Relaxed point defects in Sr2NbN3 (C2/c)

Each is one defect in a periodic cell, named by the atoms that it adds and removes. Nearby atoms may have rearranged, and its site needn't be the most stable one. Unless it was free, the lattice is the bulk crystal's, which may come from another functional.

N in place of one Sr atom (N37Nb12Sr23, charge -3), loosely relaxed in r2SCAN:
72
Lattice="-9.0343 -5.6187 0.0022 -9.0343 5.6187 0.0022 0.5517 0 -12.5537" pbc="T T T"
N -10.102 1.04 -12.031
N -4.292 1.068 -12.045
N -7.466 -4.67 -11.893
Sr -9.941 -4.327 -11.612
Sr -12.768 1.293 -11.635
Sr -6.965 1.36 -11.602
Sr -6.928 -2.356 -11.05
N -9.49 -1.87 -11
N -3.548 -1.824 -10.998
N -6.516 3.786 -11.023
Sr -13.04 -2.278 -10.792
Sr -10.029 3.372 -10.812
Nb -9.915 -0.058 -10.499
Nb -3.976 -0.006 -10.514
Nb -16.016 -0.055 -10.413
N -2.584 1.032 -9.464
N -11.618 -0.08 -9.443
N -14.615 1.065 -9.433
N -5.585 -0.013 -9.334
N -8.633 0.998 -9.345
N -8.621 5.434 -9.277
Nb -13.296 -0.023 -8.359
Nb -7.274 -0.05 -8.277
Nb -1.301 -0.037 -8.31
Sr -10.231 -2.283 -8.057
Sr -4.363 -2.286 -8.07
Sr -7.289 3.318 -8
N -13.799 -1.832 -7.881
N -7.698 -1.861 -7.772
N -10.857 3.793 -7.821
Sr -10.404 1.32 -7.275
Sr -4.336 1.313 -7.254
Sr -7.352 -4.36 -7.245
N -10.065 -4.565 -6.764
N -13.002 1.028 -6.808
N -7.034 1.03 -6.72
N -10.542 -1.066 -5.86
N -4.569 -1.031 -5.799
N -7.57 4.584 -5.748
Sr -13.305 -1.292 -5.289
Sr -10.25 4.376 -5.279
Sr -7.216 -1.35 -5.214
N -6.727 -3.831 -4.858
N -10.032 1.897 -4.731
N -3.841 1.857 -4.749
Sr -13.219 2.284 -4.45
Sr -10.329 -3.31 -4.411
Sr -7.41 2.316 -4.412
Nb -10.367 0.024 -4.285
Nb -4.29 0.041 -4.248
Nb -16.316 0.077 -4.194
N -12.019 -0.177 -3.261
N -0.013 0.045 -3.257
N -2.93 -0.978 -3.192
N -8.994 -0.856 -3.165
N -14.984 -1.027 -3.139
N -5.93 0.017 -3.135
Nb -1.609 0.039 -2.072
Nb -13.646 0.025 -1.999
Nb -7.604 0.081 -2.043
Sr -10.628 2.287 -1.813
Sr -4.648 2.283 -1.8
N -13.057 1.998 -1.69
N -7.899 1.956 -1.655
N -11.166 -3.793 -1.593
N -14.468 1.713 -1.24
Sr -10.581 -1.353 -1.042
Sr -4.802 -1.381 -1.023
Sr -7.686 4.542 -0.96
N -13.261 -1.094 -0.508
N -10.32 4.595 -0.507
N -7.361 -0.795 -0.406

N in place of one Sr atom (N37Nb12Sr23, charge -5), loosely relaxed in r2SCAN:
72
Lattice="-9.0343 -5.6187 0.0022 -9.0343 5.6187 0.0022 0.5517 0 -12.5537" pbc="T T T"
N -7.302 -4.592 -12.098
N -4.089 1.042 -12.145
N -10.183 0.948 -11.949
Sr -6.921 1.342 -11.553
Sr -9.928 -4.39 -11.547
Sr -12.774 1.202 -11.532
N -6.454 3.86 -11.056
N -3.77 -1.905 -10.979
N -9.439 -1.95 -10.908
Sr -6.682 -2.293 -10.792
Sr -12.992 -2.297 -10.654
Sr -9.952 3.203 -10.646
Nb -16.005 0.015 -10.507
Nb -3.99 -0.02 -10.54
Nb -9.881 -0.154 -10.192
N -5.656 0.22 -9.58
N -8.45 1.434 -9.625
N -11.8 -0.033 -9.54
N -14.593 1.045 -9.546
N -8.705 5.558 -9.484
N -2.613 0.881 -9.396
Sr -9.125 -2.887 -8.252
N -9.3 -0.604 -8.303
Nb -1.283 -0.139 -8.271
Nb -13.366 -0.029 -8.344
Nb -7.377 0.009 -8.33
Sr -4.441 -2.374 -8.075
Sr -7.321 3.369 -8.075
N -6.888 -1.885 -7.958
N -13.814 -1.856 -7.895
N -10.691 3.657 -7.862
Sr -4.301 1.295 -7.31
Sr -10.411 1.12 -7.15
N -12.984 0.965 -6.744
N -6.992 1.038 -6.743
N -1.192 0.831 -6.635
N -4.442 -1.12 -5.753
N -7.581 4.399 -5.693
N -10.617 -1.171 -5.556
Sr -7.052 -1.472 -5.464
Sr -13.191 -1.323 -5.346
Sr -10.184 4.201 -5.298
N -3.849 1.822 -4.682
N -9.809 1.738 -4.638
N -6.713 -3.802 -4.468
Sr -10.325 -3.433 -4.52
Sr -13.254 2.191 -4.492
Sr -7.259 2.189 -4.512
Nb -16.266 -0.034 -4.247
Nb -4.209 -0.024 -4.231
Nb -10.23 -0.077 -4.093
N -14.935 -1.066 -3.111
N -2.853 -1.048 -3.129
N -5.856 -0.064 -3.136
N -8.861 5.597 -3.096
N -8.877 -1.137 -3.023
N -11.914 0.031 -3.047
Nb -13.583 -0.022 -2.008
Nb -7.514 -0.028 -2.044
Nb -1.5 -0.028 -2.034
Sr -7.523 -3.367 -1.845
Sr -4.455 2.251 -1.788
N -10.965 -3.823 -1.572
N -7.966 1.805 -1.601
Sr -10.514 2.186 -1.646
N -13.989 1.792 -1.492
Sr -4.581 -1.349 -0.968
Sr -7.595 4.305 -0.964
Sr -10.588 -1.286 -0.767
N -13.264 -1.111 -0.479
N -7.175 -1.06 -0.498
N -10.282 4.513 -0.483

N in place of one Sr atom (N37Nb12Sr23, charge +2, atomic moments summing to 0.7 μB), loosely relaxed in r2SCAN:
72
Lattice="-9.0343 -5.6187 0.0022 -9.0343 5.6187 0.0022 0.5517 0 -12.5537" pbc="T T T"
N -10.413 0.998 -12.099
N -7.184 -4.55 -11.974
N -4.003 1.033 -12.002
Sr -9.922 -4.35 -11.533
Sr -12.948 1.232 -11.499
Sr -6.748 1.344 -11.548
N -9.55 -1.835 -11.041
N -3.554 -1.855 -10.923
N -6.421 3.866 -10.92
Sr -12.968 -2.245 -10.668
Sr -9.984 3.282 -10.735
Sr -6.948 -2.236 -10.612
Nb -9.971 -0.013 -10.533
Nb -15.965 0.028 -10.405
Nb -3.85 -0.016 -10.412
N -8.745 5.4 -9.568
N -8.617 1.15 -9.548
N -11.615 -0.054 -9.416
N -5.553 0.128 -9.435
N -14.545 1.062 -9.419
N -2.52 0.974 -9.184
Nb -7.268 0.188 -8.397
Nb -1.112 -0.089 -8.273
Nb -13.27 0.01 -8.279
Sr -7.203 3.5 -8.06
Sr -10.041 -2.323 -8.033
Sr -4.316 -2.337 -8.045
N -7.706 -1.598 -8.005
N -13.721 -1.817 -7.807
N -10.66 3.782 -7.779
Sr -10.267 1.268 -7.241
Sr -4.383 1.295 -7.236
N -7.035 1.194 -6.767
N -12.829 1.03 -6.734
N -9.492 -4.663 -6.615
N -8.247 -4.861 -6.051
N -16.73 -0.509 -5.928
N -4.567 -1.122 -5.756
N -10.363 -1.068 -5.723
Sr -7.215 -1.351 -5.498
Sr -12.998 -1.396 -5.383
N -7.683 -3.876 -5.307
Sr -10.166 4.273 -5.209
N -3.588 1.697 -4.8
N -9.801 1.856 -4.621
Sr -13.001 2.25 -4.547
Sr -10.193 -3.312 -4.364
Sr -7.215 2.259 -4.41
Nb -10.204 0.019 -4.173
Nb -4.195 -0.041 -4.23
Nb -16.162 0.191 -3.972
N -14.825 -1.336 -3.457
N -11.959 0.057 -3.184
N -2.858 -1.102 -3.104
N -5.832 0.151 -3.107
N -8.945 -0.993 -2.97
N -17.82 -0.059 -3.03
N -14.943 1.4 -2.761
Nb -13.724 -0.144 -2.322
Nb -7.479 0.024 -1.993
Nb -1.497 -0.05 -2.011
Sr -4.515 2.201 -1.774
Sr -10.336 2.26 -1.742
N -10.861 -3.814 -1.583
Sr -7.963 -3.244 -1.539
N -7.868 1.848 -1.478
Sr -10.826 -1.243 -0.955
Sr -4.571 -1.248 -0.869
Sr -7.481 4.375 -0.846
N -13.552 -0.982 -0.617
N -7.087 -1.015 -0.45
N -10.267 4.55 -0.449

N in place of one Sr atom (N37Nb12Sr23, charge -2, atomic moments summing to 0.6 μB), loosely relaxed in r2SCAN:
72
Lattice="-9.0343 -5.6187 0.0022 -9.0343 5.6187 0.0022 0.5517 0 -12.5537" pbc="T T T"
N -10.21 1.05 -12.048
N -4.292 1.057 -12.038
N -7.418 -4.653 -11.893
Sr -9.923 -4.342 -11.613
Sr -6.943 1.371 -11.593
Sr -12.858 1.287 -11.534
Sr -6.972 -2.32 -11.006
N -9.531 -1.866 -11.019
N -3.569 -1.838 -11.001
N -6.467 3.802 -11.032
Sr -12.996 -2.289 -10.775
Sr -10.048 3.363 -10.804
Nb -9.945 -0.048 -10.522
Nb -3.976 -0.012 -10.502
Nb -15.997 -0.054 -10.41
N -11.63 -0.057 -9.451
N -2.574 1.025 -9.469
N -8.633 0.991 -9.386
N -14.601 1.059 -9.416
N -5.584 -0.006 -9.329
N -8.609 5.432 -9.287
Nb -13.291 -0.031 -8.34
Nb -7.282 -0.046 -8.288
Nb -1.289 -0.038 -8.314
Sr -10.23 -2.284 -8.065
Sr -4.36 -2.281 -8.079
Sr -7.277 3.318 -8.004
N -13.783 -1.845 -7.872
N -7.696 -1.862 -7.792
N -10.85 3.793 -7.826
Sr -10.385 1.321 -7.28
Sr -7.346 -4.359 -7.237
Sr -4.333 1.295 -7.25
N -10.048 -4.567 -6.768
N -12.994 1.03 -6.798
N -7.055 1.029 -6.726
N -10.537 -1.063 -5.863
N -4.574 -1.035 -5.79
N -7.546 4.578 -5.742
Sr -13.308 -1.307 -5.295
Sr -10.248 4.381 -5.284
Sr -7.215 -1.347 -5.221
N -6.707 -3.836 -4.83
N -3.835 1.846 -4.743
N -10.035 1.895 -4.722
Sr -13.199 2.28 -4.528
Sr -10.325 -3.32 -4.417
Sr -7.422 2.302 -4.421
Nb -10.361 0.021 -4.294
Nb -4.288 0.035 -4.237
Nb -16.318 0.072 -4.192
N -12.017 -0.195 -3.258
N -0.017 0.046 -3.265
N -2.936 -1.003 -3.181
N -8.993 -0.858 -3.171
N -14.988 -1.016 -3.103
N -5.928 0.039 -3.118
Nb -1.612 0.034 -2.077
Nb -13.615 -0.018 -2.03
Nb -7.612 0.083 -2.042
Sr -10.586 2.306 -1.819
Sr -4.647 2.265 -1.795
N -13.135 2.014 -1.735
N -11.181 -3.806 -1.589
N -7.936 1.952 -1.642
N -14.438 1.781 -1.262
Sr -10.559 -1.384 -1.045
Sr -4.796 -1.309 -0.993
Sr -7.691 4.533 -0.949
N -13.248 -1.069 -0.521
N -10.319 4.593 -0.509
N -7.374 -0.794 -0.404

N in place of one Sr atom (N37Nb12Sr23, charge -4, atomic moments summing to 0.7 μB), loosely relaxed in r2SCAN:
72
Lattice="-9.0343 -5.6187 0.0022 -9.0343 5.6187 0.0022 0.5517 0 -12.5537" pbc="T T T"
N -7.263 -4.595 -12.08
N -4.112 1.007 -12.131
N -10.197 0.977 -12.021
Sr -12.85 1.209 -11.568
Sr -9.911 -4.387 -11.53
Sr -6.888 1.328 -11.545
N -3.688 -1.906 -10.977
N -6.434 3.84 -11.028
N -9.492 -1.92 -10.935
Sr -12.959 -2.316 -10.68
Sr -6.818 -2.309 -10.75
Sr -10.029 3.255 -10.664
Nb -15.996 -0.002 -10.487
Nb -3.964 -0.038 -10.528
Nb -9.94 -0.108 -10.345
N -11.819 -0.085 -9.627
N -5.64 0.161 -9.551
N -8.502 1.401 -9.628
N -14.602 1.045 -9.504
N -8.705 5.516 -9.508
N -2.59 0.916 -9.413
N -9.253 -0.313 -8.409
Nb -13.342 -0.041 -8.357
Nb -1.263 -0.1 -8.274
Nb -7.284 -0.009 -8.291
Sr -9.49 -2.603 -8.028
Sr -4.526 -2.385 -8.046
Sr -7.282 3.392 -8.04
N -13.782 -1.863 -7.88
N -7.054 -1.898 -7.859
N -10.727 3.709 -7.865
Sr -4.255 1.288 -7.28
Sr -10.426 1.239 -7.143
N -12.942 0.956 -6.766
N -6.92 1.049 -6.728
N -1.217 0.87 -6.629
N -10.472 -1.221 -5.67
N -4.45 -1.134 -5.738
N -7.59 4.39 -5.695
Sr -7.064 -1.493 -5.374
Sr -13.168 -1.341 -5.359
Sr -10.181 4.229 -5.291
N -3.853 1.81 -4.66
N -9.834 1.728 -4.625
N -6.683 -3.823 -4.454
Sr -10.336 -3.454 -4.462
Sr -13.233 2.184 -4.484
Sr -7.25 2.186 -4.491
Nb -10.205 -0.117 -4.158
Nb -16.259 -0.046 -4.246
Nb -4.207 -0.041 -4.215
N -14.938 -1.095 -3.12
N -2.833 -1.05 -3.126
N -11.904 -0.098 -3.131
N -5.842 -0.093 -3.099
N -17.884 -0.025 -3.086
N -8.865 -1.124 -3.039
Nb -13.56 -0.061 -2.048
Nb -7.506 -0.042 -2.02
Nb -1.485 -0.036 -2.021
Sr -7.466 -3.389 -1.836
Sr -4.468 2.23 -1.794
Sr -10.49 2.19 -1.702
N -10.962 -3.83 -1.564
N -7.934 1.794 -1.575
N -13.92 1.772 -1.548
Sr -4.562 -1.363 -0.96
Sr -7.578 4.296 -0.951
Sr -10.595 -1.328 -0.858
N -13.263 -1.125 -0.503
N -7.196 -1.081 -0.467
N -10.271 4.507 -0.47

N in place of one Nb atom (N37Nb11Sr24, charge +2), loosely relaxed in r2SCAN:
72
Lattice="-9.0343 -5.6187 0.0022 -9.0343 5.6187 0.0022 0.5517 0 -12.5537" pbc="T T T"
N -7.288 -4.563 -12.064
N -4.156 1.088 -12.065
N -10.038 0.952 -11.887
Sr -9.92 -4.37 -11.598
Sr -12.767 1.286 -11.55
Sr -6.773 1.246 -11.527
N -3.288 -1.872 -11.065
N -6.516 3.834 -10.969
N -9.565 -1.907 -10.914
Sr -12.995 -2.268 -10.773
Sr -6.922 -2.182 -10.72
Sr -9.843 3.314 -10.713
Nb -3.837 -0.058 -10.54
Nb -15.968 0.047 -10.499
Nb -9.844 -0.112 -10.319
N -5.472 -0.314 -9.593
N -11.585 -0.002 -9.371
N -14.628 1.117 -9.39
N -8.588 5.598 -9.39
N -2.618 1.018 -9.294
N -8.376 1.179 -9.318
N -8.498 -0.839 -8.268
Nb -13.288 0.012 -8.324
Nb -1.21 -0.001 -8.283
N -8.003 0.4 -8.24
Sr -4.076 -2.289 -8.113
Sr -7.253 3.423 -8.134
Sr -10.657 -2.329 -7.987
N -13.678 -1.836 -7.893
N -10.605 3.764 -7.807
Sr -4.671 1.143 -7.447
Sr -7.318 -4.385 -7.2
N -7.358 0.904 -7.23
Sr -10.314 1.21 -7.172
N -9.852 -4.567 -6.743
N -12.991 1.021 -6.743
N -4.725 -1.051 -5.896
N -7.41 4.586 -5.788
N -10.528 -1.111 -5.706
Sr -7.286 -1.247 -5.376
Sr -13.225 -1.311 -5.321
Sr -10.088 4.262 -5.286
N -3.933 1.807 -4.877
N -6.856 -3.744 -4.729
N -9.669 1.757 -4.689
Sr -10.333 -3.394 -4.467
Sr -13.345 2.296 -4.483
Nb -4.292 -0.003 -4.345
Sr -7.208 2.331 -4.297
Nb -16.246 0.035 -4.216
Nb -10.223 -0.027 -4.164
N -2.889 -1.001 -3.261
N -5.936 0.024 -3.228
N -8.891 5.57 -3.167
N -8.91 -1.08 -3.068
N -14.92 -1.015 -3.106
N -11.881 0.066 -3.091
Nb -1.534 -0.033 -2.099
Nb -13.55 0.012 -2.022
Nb -7.535 -0.017 -2.038
Sr -7.514 -3.338 -1.767
Sr -4.478 2.271 -1.763
Sr -10.495 2.218 -1.722
N -10.976 -3.827 -1.623
N -7.941 1.817 -1.568
N -13.971 1.826 -1.534
Sr -4.556 -1.316 -1.013
Sr -10.602 -1.328 -0.894
Sr -7.618 4.316 -0.943
N -7.192 -1.056 -0.483
N -13.206 -1.026 -0.463
N -10.31 4.529 -0.527

N in place of one Nb atom (N37Nb11Sr24, charge -2), loosely relaxed in r2SCAN:
72
Lattice="-9.0343 -5.6187 0.0022 -9.0343 5.6187 0.0022 0.5517 0 -12.5537" pbc="T T T"
N -10.454 1.071 -12.185
N -4.141 1.09 -12.156
N -7.199 -4.517 -12.028
Sr -12.989 1.307 -11.594
Sr -9.806 -4.2 -11.541
Sr -6.841 1.316 -11.48
N -3.612 -1.866 -10.997
N -6.444 3.861 -10.956
N -9.394 -1.699 -10.918
Sr -10.064 3.405 -10.81
Sr -12.972 -2.281 -10.739
Nb -3.883 0.033 -10.554
Sr -6.886 -1.978 -10.522
Nb -15.946 0.054 -10.467
Nb -9.977 0.167 -10.547
N -8.815 1.459 -9.709
N -5.495 0.136 -9.559
N -17.609 -0.021 -9.392
N -11.643 -0.035 -9.405
N -2.507 1.092 -9.422
N -14.626 1.107 -9.346
Nb -13.298 -0.04 -8.314
Nb -1.21 0.038 -8.313
Sr -7.333 3.105 -8.329
Sr -4.191 -2.29 -8.118
Sr -10.153 -2.169 -8.1
N -13.78 -1.877 -7.866
N -10.72 3.846 -7.826
N -7.533 -1.715 -7.665
N -8.064 -0.466 -7.513
Sr -4.513 1.16 -7.401
Sr -10.173 1.214 -7.344
Sr -7.3 -4.326 -7.225
N -7.474 0.556 -6.895
N -9.88 -4.532 -6.753
N -12.998 0.992 -6.747
N -10.571 -1.096 -5.754
N -4.489 -1.081 -5.772
N -7.518 4.458 -5.776
Sr -13.206 -1.359 -5.344
Sr -10.171 4.305 -5.334
Sr -7.07 -1.408 -5.19
N -3.796 1.805 -4.796
N -6.726 -3.879 -4.738
N -9.855 1.829 -4.713
Sr -7.334 2.171 -4.574
Sr -10.291 -3.359 -4.517
Sr -13.209 2.211 -4.521
Nb -16.242 -0.065 -4.236
Nb -10.254 -0.006 -4.234
Nb -4.198 0.007 -4.241
N -14.896 -1.097 -3.151
N -5.881 0.04 -3.168
N -8.87 -1 -3.136
N -2.846 -0.995 -3.123
N -17.893 0.002 -3.13
N -11.904 0.012 -3.135
Nb -13.579 -0.008 -2.06
Nb -7.531 0.048 -2.031
Nb -1.48 0.045 -2.043
Sr -10.517 2.302 -1.796
Sr -4.45 2.275 -1.795
Sr -7.557 -3.335 -1.713
N -10.883 -3.729 -1.587
N -14.061 1.806 -1.602
N -7.991 1.86 -1.564
Sr -4.61 -1.312 -0.969
Sr -10.61 -1.235 -0.932
Sr -7.565 4.319 -0.933
N -13.319 -1.075 -0.511
N -7.234 -1.011 -0.489
N -10.21 4.617 -0.494

N in place of one Nb atom (N37Nb11Sr24, charge -4, atomic moments summing to 1.2 μB), loosely relaxed in r2SCAN:
72
Lattice="-9.0343 -5.6187 0.0022 -9.0343 5.6187 0.0022 0.5517 0 -12.5537" pbc="T T T"
N -10.467 1.069 -12.187
N -4.181 1.059 -12.167
N -7.212 -4.653 -12.084
Sr -9.744 -4.248 -11.573
Sr -12.992 1.296 -11.615
Sr -6.795 1.249 -11.532
N -3.578 -1.888 -11.035
N -9.478 -1.748 -11
N -6.395 3.753 -11.043
Sr -12.915 -2.315 -10.773
Sr -10.05 3.338 -10.823
Nb -3.84 0.001 -10.573
Nb -9.971 0.119 -10.576
Nb -15.917 -0.073 -10.519
Sr -6.998 -1.945 -10.26
N -8.726 1.297 -9.694
N -5.393 0.119 -9.485
N -14.543 0.931 -9.461
N -2.393 1.033 -9.531
N -11.575 0.015 -9.377
N -8.527 5.376 -9.416
Nb -1.193 -0.082 -8.371
Nb -13.238 -0.085 -8.321
Sr -7.161 2.997 -8.331
Sr -10.008 -2.306 -8.148
Sr -4.337 -2.32 -8.134
N -7.601 -2.312 -7.916
N -13.656 -1.931 -7.923
N -10.845 3.776 -7.87
Sr -4.17 1.202 -7.364
Sr -10.241 1.278 -7.352
Sr -7.236 -4.555 -7.272
N -10.001 -4.664 -6.795
N -13.106 0.959 -6.727
N -7.788 1.215 -6.535
N -6.522 1.31 -6.441
N -10.512 -1.04 -5.855
Sr -7.186 -1.255 -5.822
N -4.481 -1.087 -5.791
N -7.584 4.515 -5.738
Sr -13.249 -1.444 -5.346
Sr -10.316 4.339 -5.348
N -6.887 -3.817 -4.674
N -3.581 1.769 -4.703
Sr -10.106 -3.332 -4.578
N -10.092 1.895 -4.584
Sr -13.362 2.247 -4.523
Nb -10.329 0.003 -4.27
Sr -7.495 2.365 -4.294
Nb -16.323 -0.024 -4.211
Nb -4.262 0.034 -4.249
N -8.965 -0.993 -3.159
N -12.007 -0.146 -3.209
N 0.059 -0.037 -3.165
N -14.995 -1.122 -3.117
N -2.992 -1.005 -3.065
N -5.885 0.213 -3.1
Nb -13.632 -0.048 -2.08
Nb -7.594 0.043 -2.088
Nb -1.569 0.028 -2.046
Sr -10.644 2.298 -1.819
Sr -4.431 2.256 -1.807
Sr -7.574 -3.334 -1.728
N -14.048 1.798 -1.646
N -8.116 1.831 -1.556
N -10.891 -3.746 -1.537
Sr -4.699 -1.299 -0.984
Sr -10.637 -1.248 -0.974
Sr -7.643 4.27 -0.949
N -7.265 -1.023 -0.561
N -13.309 -1.083 -0.524
N -10.246 4.585 -0.514

N in place of one Nb atom (N37Nb11Sr24, charge -6), loosely relaxed in r2SCAN:
72
Lattice="-9.0343 -5.6187 0.0022 -9.0343 5.6187 0.0022 0.5517 0 -12.5537" pbc="T T T"
N -10.473 1.028 -12.208
N -7.222 -4.644 -12.065
N -4.157 1.079 -12.13
Sr -9.788 -4.273 -11.558
Sr -12.974 1.319 -11.605
Sr -6.781 1.206 -11.397
N -3.362 -1.903 -11.157
N -6.407 3.77 -11.051
N -9.522 -1.79 -11.011
Sr -9.923 3.31 -10.862
Sr -12.923 -2.306 -10.758
Nb -3.786 -0.07 -10.601
Nb -10.018 0.087 -10.584
Nb -15.937 -0.068 -10.499
Sr -7.057 -2.07 -10.284
N -8.838 1.304 -9.69
N -5.382 -0.189 -9.629
N -2.475 1.058 -9.458
N -8.588 5.399 -9.453
N -11.638 -0.048 -9.411
N -14.572 0.98 -9.441
Nb -1.235 -0.074 -8.351
Nb -13.266 -0.051 -8.306
Sr -10.09 -2.357 -8.163
Sr -4.353 -2.282 -8.096
N -7.727 -2.373 -7.976
Sr -7.294 3.16 -8.022
N -13.758 -1.865 -7.875
N -10.83 3.768 -7.827
N -6.913 0.816 -7.418
Sr -4.53 1.183 -7.413
Sr -10.178 1.272 -7.358
Sr -7.287 -4.531 -7.264
N -9.951 -4.686 -6.782
N -13.03 0.995 -6.72
N -7.113 1.421 -6.245
Sr -7.251 -1.122 -5.946
N -10.4 -1.017 -5.87
N -4.552 -1.035 -5.797
N -7.627 4.571 -5.718
Sr -13.215 -1.454 -5.313
Sr -10.276 4.351 -5.315
N -6.862 -3.789 -4.683
N -3.52 1.783 -4.695
Sr -10.06 -3.325 -4.602
N -10.066 1.897 -4.565
Sr -13.365 2.307 -4.527
Nb -10.275 0.009 -4.256
Nb -4.274 0.083 -4.252
Nb -16.302 0.011 -4.197
Sr -7.496 2.417 -4.233
N -11.969 -0.137 -3.192
N 0.064 0.03 -3.173
N -14.95 -1.106 -3.119
N -8.95 -0.982 -3.09
N -2.98 -1.029 -3.098
N -5.792 0.261 -2.935
Nb -13.606 -0.037 -2.068
Nb -1.566 0.029 -2.063
Nb -7.557 0.061 -2.03
Sr -10.644 2.291 -1.814
Sr -4.429 2.266 -1.772
Sr -7.583 -3.316 -1.714
N -14.048 1.81 -1.64
N -10.9 -3.755 -1.513
N -8.11 1.831 -1.461
Sr -10.631 -1.262 -0.982
Sr -4.673 -1.286 -1.027
Sr -7.633 4.278 -0.944
N -10.198 4.577 -0.551
N -13.314 -1.072 -0.501
N -7.254 -1.041 -0.517

N in place of one Nb atom (N37Nb11Sr24, charge +1, atomic moments summing to 0.7 μB), loosely relaxed in r2SCAN:
72
Lattice="-9.0343 -5.6187 0.0022 -9.0343 5.6187 0.0022 0.5517 0 -12.5537" pbc="T T T"
N -7.267 -4.557 -12.065
N -4.159 1.076 -12.09
N -10.064 0.973 -11.909
Sr -9.907 -4.36 -11.593
Sr -12.809 1.292 -11.552
Sr -6.767 1.247 -11.507
N -3.342 -1.891 -11.04
N -6.51 3.83 -10.959
N -9.565 -1.882 -10.9
Sr -13.006 -2.291 -10.786
Sr -9.914 3.35 -10.764
Sr -6.886 -2.157 -10.706
Nb -3.856 -0.062 -10.541
Nb -15.974 0.044 -10.503
Nb -9.869 -0.079 -10.351
N -5.489 -0.232 -9.584
N -11.591 0.013 -9.366
N -14.648 1.112 -9.372
N -8.6 5.594 -9.405
N -2.62 1.02 -9.293
N -8.391 1.118 -9.276
Nb -13.296 0.008 -8.323
Nb -1.218 -0.001 -8.288
Sr -4.079 -2.289 -8.152
N -8.449 -0.887 -8.221
N -8.001 0.355 -8.21
Sr -7.268 3.408 -8.154
Sr -10.692 -2.334 -7.992
N -13.679 -1.846 -7.89
N -10.61 3.769 -7.795
Sr -4.681 1.121 -7.46
Sr -7.334 -4.395 -7.205
N -7.378 0.849 -7.197
Sr -10.329 1.218 -7.169
N -9.849 -4.552 -6.753
N -12.986 1.009 -6.742
N -4.724 -1.055 -5.88
N -7.405 4.568 -5.789
N -10.537 -1.115 -5.71
Sr -13.223 -1.322 -5.315
Sr -7.266 -1.272 -5.33
Sr -10.08 4.264 -5.295
N -3.912 1.81 -4.869
N -6.839 -3.751 -4.742
N -9.686 1.765 -4.692
Sr -10.32 -3.394 -4.467
Sr -13.332 2.294 -4.489
Nb -4.281 0.004 -4.34
Sr -7.227 2.339 -4.29
Nb -16.235 0.031 -4.222
Nb -10.222 -0.028 -4.174
N -2.879 -1.001 -3.259
N -5.931 0.042 -3.229
N -8.882 5.576 -3.183
N -8.896 -1.071 -3.076
N -14.91 -1.015 -3.108
N -11.873 0.067 -3.092
Nb -1.519 -0.019 -2.102
Nb -13.542 0.014 -2.021
Nb -7.528 -0.005 -2.032
Sr -7.504 -3.339 -1.76
Sr -10.481 2.232 -1.756
Sr -4.449 2.26 -1.762
N -10.938 -3.806 -1.625
N -7.939 1.826 -1.572
N -13.971 1.828 -1.543
Sr -4.543 -1.31 -0.993
Sr -10.59 -1.312 -0.898
Sr -7.614 4.316 -0.941
N -7.198 -1.056 -0.481
N -13.2 -1.038 -0.469
N -10.272 4.542 -0.544

N in place of one Nb atom (N37Nb11Sr24, charge -1, atomic moments summing to 0.6 μB), loosely relaxed in r2SCAN:
72
Lattice="-9.0343 -5.6187 0.0022 -9.0343 5.6187 0.0022 0.5517 0 -12.5537" pbc="T T T"
N -10.422 1.069 -12.177
N -4.163 1.093 -12.14
N -7.23 -4.522 -12.024
Sr -9.829 -4.226 -11.566
Sr -12.973 1.306 -11.606
Sr -6.834 1.316 -11.458
N -3.592 -1.86 -11
N -6.436 3.867 -10.959
N -9.437 -1.734 -10.892
Sr -12.978 -2.27 -10.769
Sr -10.074 3.386 -10.807
Sr -6.919 -2.018 -10.581
Nb -3.877 0.032 -10.547
Nb -15.959 0.052 -10.465
Nb -9.982 0.147 -10.539
N -8.813 1.388 -9.64
N -5.482 0.082 -9.531
N -11.655 -0.027 -9.405
N -2.512 1.1 -9.4
N -8.586 5.547 -9.383
N -14.654 1.11 -9.337
Nb -13.306 -0.031 -8.32
Nb -1.223 0.024 -8.306
Sr -7.295 3.134 -8.313
Sr -4.21 -2.286 -8.124
Sr -10.307 -2.23 -8.148
N -13.743 -1.879 -7.861
N -10.762 3.848 -7.792
N -7.543 -1.675 -7.697
N -7.808 -0.437 -7.533
Sr -4.455 1.182 -7.396
Sr -10.261 1.278 -7.353
Sr -7.317 -4.379 -7.22
N -7.357 0.559 -6.914
N -9.88 -4.528 -6.757
N -12.968 0.993 -6.753
N -10.495 -1.091 -5.797
N -4.599 -1.062 -5.789
N -7.49 4.486 -5.782
Sr -13.197 -1.337 -5.346
Sr -10.134 4.296 -5.319
Sr -7.121 -1.416 -5.134
N -3.844 1.811 -4.797
N -6.735 -3.856 -4.743
N -9.758 1.81 -4.749
Sr -10.323 -3.36 -4.505
Sr -13.226 2.239 -4.522
Sr -7.273 2.268 -4.395
Nb -10.225 -0.003 -4.259
Nb -4.232 0.003 -4.256
Nb -16.238 -0.042 -4.231
N -2.854 -1.009 -3.17
N -11.904 0.044 -3.189
N -5.898 0.039 -3.158
N -14.906 -1.091 -3.147
N -8.883 -1.012 -3.118
N -17.901 0.007 -3.144
Nb -13.568 0.002 -2.077
Nb -1.496 0.026 -2.059
Nb -7.54 0.037 -2.011
Sr -10.515 2.295 -1.796
Sr -4.46 2.277 -1.784
Sr -7.557 -3.333 -1.711
N -10.913 -3.751 -1.605
N -14.057 1.81 -1.612
N -7.976 1.866 -1.576
Sr -4.606 -1.304 -0.97
Sr -10.616 -1.25 -0.94
Sr -7.571 4.33 -0.927
N -13.287 -1.06 -0.532
N -7.243 -1.013 -0.466
N -10.226 4.604 -0.505
